Relaxed structures: P63mc ZnS(10-10) [4H polytype] on I4/mmm Bi2O2Se(101)

1 cell of ZnS(10-10) on 2 of Bi2O2Se(101), with [1-210] along [010]; the film is strained by +3.2% and +2.3% in the plane and −2.0% along its normal. The learned potential PET-MAD placed the film on the substrate, for up to three pairs of terminations. DFT then relaxed up to 6 Å on each side of the interface, with the rest of the substrate held and the rest of the film rigid, and the same atoms of each slab alone.

The strained slab of P63mc ZnS(10-10) [4H polytype] alone (24 S and 24 Zn atoms), relaxed in r2SCAN+rVV10:
48
Lattice="3.8845 0 0 0 12.8263 0 0 0 32" pbc="T T F"
S 1.932 9.355 6.823
Zn 1.93 7.279 7.46
Zn 3.875 10.201 7.812
S 3.874 12.505 7.83
S 3.873 6.099 7.934
Zn 3.872 3.881 8.47
Zn 1.932 0.16 8.899
S 1.93 2.82 8.953
S 3.877 9.287 10.12
Zn 3.873 6.979 10.221
S 1.931 6.018 11.149
Zn 1.927 3.631 11.186
Zn 1.935 10.087 11.171
S 1.933 12.452 11.195
Zn 3.876 0.435 12.219
S 3.869 2.811 12.201
Zn 1.934 6.845 13.339
S 1.94 9.222 13.356
Zn 3.869 3.636 14.383
S 3.876 6.015 14.381
Zn 3.882 10.049 14.394
S 3.877 12.429 14.399
Zn 1.934 0.435 15.44
S 1.927 2.811 15.422
Zn 3.876 6.845 16.561
S 3.882 9.222 16.578
Zn 1.927 3.636 17.604
S 1.934 6.015 17.602
Zn 1.939 10.049 17.616
S 1.934 12.429 17.621
S 3.869 2.811 18.643
Zn 3.876 0.435 18.662
Zn 1.934 6.845 19.782
S 1.94 9.222 19.799
Zn 3.876 3.666 20.823
S 3.876 6.034 20.807
Zn 3.882 10.055 20.803
S 3.877 12.433 20.853
Zn 1.935 0.556 21.789
S 1.933 2.873 21.881
S 3.88 9.221 23.035
Zn 3.878 6.576 23.099
Zn 1.937 10.282 23.518
S 1.933 12.497 24.068
Zn 1.935 3.784 24.179
S 1.935 6.089 24.166
Zn 3.875 0.86 24.549
S 3.878 2.935 25.169
